Relaxed surfaces of MgHgSi2P4 (I-4)

Miller indices refer to the conventional cell with roughly a = 5.7 Å, c = 10.4 Å. A slab's termination, or an adsorbate's site, needn't be the most stable one. Unless it was free, the lattice is the bulk crystal's, which may come from another functional.

A (110) slab (3 Hg, 3 Mg, 12 P and 6 Si atoms), relaxed in r2SCAN+rVV10 with the first 8 atoms held:
24
Lattice="6.5563 0 0 -1.6795 6.3375 0 0 0 24.6588" pbc="T T F"
P 4.575 3.849 11.158
Mg 0 0 11.344
Si 2.438 3.169 11.344
P 2.328 0.93 11.529
P 1.538 4.095 13.185
Si 3.278 0 13.343
Hg -0.84 3.169 13.343
P 5.43 0.633 13.5
P 2.249 0.628 6.834
P 4.997 4.059 7.406
Mg 2.663 2.989 7.595
Si -1.19 6.23 7.8
P 5.585 0.894 9.149
Hg 3.13 0.045 9.23
Si 5.713 3.153 9.319
P 1.305 3.812 9.523
P 2.13 0.698 15.13
Si 0.005 0.016 15.363
Mg 2.347 3.177 15.454
P 4.707 4.101 15.548
Si -0.436 3.065 16.885
Hg 1.878 6.031 17.009
P 5.823 0.883 17.298
P 1.371 3.719 17.806

A (102) slab (6 Hg, 6 Mg, 24 P and 12 Si atoms), relaxed in r2SCAN+rVV10 with the first 16 atoms held:
48
Lattice="5.6545 0 0 0 15.3587 0 0 0 24.2131" pbc="T T F"
P 4.221 3.518 10.986
Mg 2.827 1.434 11.165
Si 2.827 5.274 11.165
P 3.998 7.193 11.194
Si 2.827 9.113 11.165
Hg 2.827 12.953 11.165
P 4.483 14.901 11.167
P 4.261 10.841 11.314
P 1.394 9.116 12.899
Hg 0 3.192 13.078
P 1.656 5.14 13.08
Mg 0 7.031 13.078
Si 0 10.871 13.078
P 1.171 12.79 13.107
Si 0 14.711 13.078
P 1.433 1.079 13.227
P 4.362 7.79 6.881
P 4.741 3.662 7.118
P 4.024 11.338 7.128
P 4.328 14.924 7.428
Mg 3.286 5.62 7.617
Hg 3.114 1.914 7.766
Si 3.259 9.37 7.774
Si 3.158 13.17 8.003
Si 5.592 3.531 9.145
P 1.288 13.228 9.098
Hg 5.585 7.286 9.152
Mg 5.598 11.116 9.151
Si 5.635 15.073 9.23
P 1.158 1.608 9.285
P 1.444 5.237 9.348
P 1.638 9.273 9.283
P 4.2 14.708 14.822
P 4.013 3.009 15.047
Si 2.833 4.899 15.001
Hg 2.823 8.81 14.996
P 4.463 10.752 14.981
Si 2.762 1.106 15.091
P 4.206 6.715 15.137
Mg 2.75 12.661 15.164
Si 0.352 6.809 16.343
Mg 0.368 2.833 16.536
Si 0.437 10.6 16.479
Hg 0.43 14.403 16.537
P 1.562 5.064 16.845
P 1.922 0.992 17.111
P 1.258 8.647 17.142
P 1.475 12.219 17.363

A (101) slab (3 Hg, 3 Mg, 12 P and 6 Si atoms), relaxed in r2SCAN+rVV10 with the first 8 atoms held:
24
Lattice="5.6545 0 0 -2.8273 5.9154 0 0 0 28.3966" pbc="T T F"
P 1.433 3.544 12.127
Si 0 1.862 12.545
P 1.171 0.054 13.193
Si 2.827 4.144 13.786
P 4.221 2.425 14.184
Mg 2.827 0.51 15.028
P 1.656 4.637 15.641
Hg 0 2.792 16.27
P 4.072 0.534 7.283
P 1.159 2.759 7.978
Si 0.292 4.751 8.231
Si -0.072 1.045 8.781
P -1.605 5.134 9.268
Mg 2.738 3.09 9.9
P 4.47 1.459 10.715
Hg -0.01 5.504 11.254
P 1.441 0.857 17.136
Si 2.848 5.062 17.476
P 4.003 3.273 18.258
Si 2.772 1.474 18.84
P 1.326 5.589 19.099
Mg 0.332 3.429 19.774
Hg 0.26 0.424 20.567
P 2.063 1.963 20.92

A (101) slab (6 Hg, 6 Mg, 24 P and 12 Si atoms), relaxed in r2SCAN+rVV10 with the first 22 atoms held:
48
Lattice="5.6545 0 0 0 11.8308 0 0 0 29.8489" pbc="T T F"
Mg 2.827 3.213 11.513
Mg 0 9.128 11.513
P 4.483 1.424 12.127
P 1.656 7.339 12.127
Hg 0 5.495 12.755
Hg 2.827 11.41 12.755
P 1.433 3.544 13.579
P 4.261 9.46 13.579
Si 0 1.862 13.997
Si 2.827 7.777 13.997
P 1.171 0.054 14.645
P 3.998 5.969 14.645
Si 2.827 4.144 15.239
Si 0 10.059 15.239
P 4.221 2.425 15.637
P 1.394 8.34 15.637
Mg 2.827 0.51 16.48
Mg 0 6.426 16.48
P 1.656 4.637 17.094
P 4.483 10.552 17.094
Hg 0 2.792 17.722
Hg 2.827 8.708 17.722
P 3.632 4.785 7.5
Hg 3.172 2.435 8.242
P 1.846 5.996 8.38
P 4.372 0.263 8.508
Si 5.512 4.686 9.007
P 4.1 8.615 9.487
P 1.036 2.833 9.623
Si 3.151 10.565 9.561
Si 5.638 0.991 10.227
Si 2.876 6.861 10.274
P 1.34 11.06 10.67
P 4.28 5.2 10.79
P 4.282 6.713 18.474
P 1.432 0.845 18.552
Si 2.811 5.113 18.991
Si 5.65 10.984 18.969
P 1.14 9.173 19.644
P 4.02 3.282 19.698
Si 2.812 1.399 20.272
Si 5.526 7.403 20.253
P 4.045 11.284 20.579
P 1.548 5.918 20.755
Mg 3.106 8.13 20.84
Mg 0.468 3.682 21.126
Hg 0.132 0.508 21.884
P 1.974 1.981 22.27
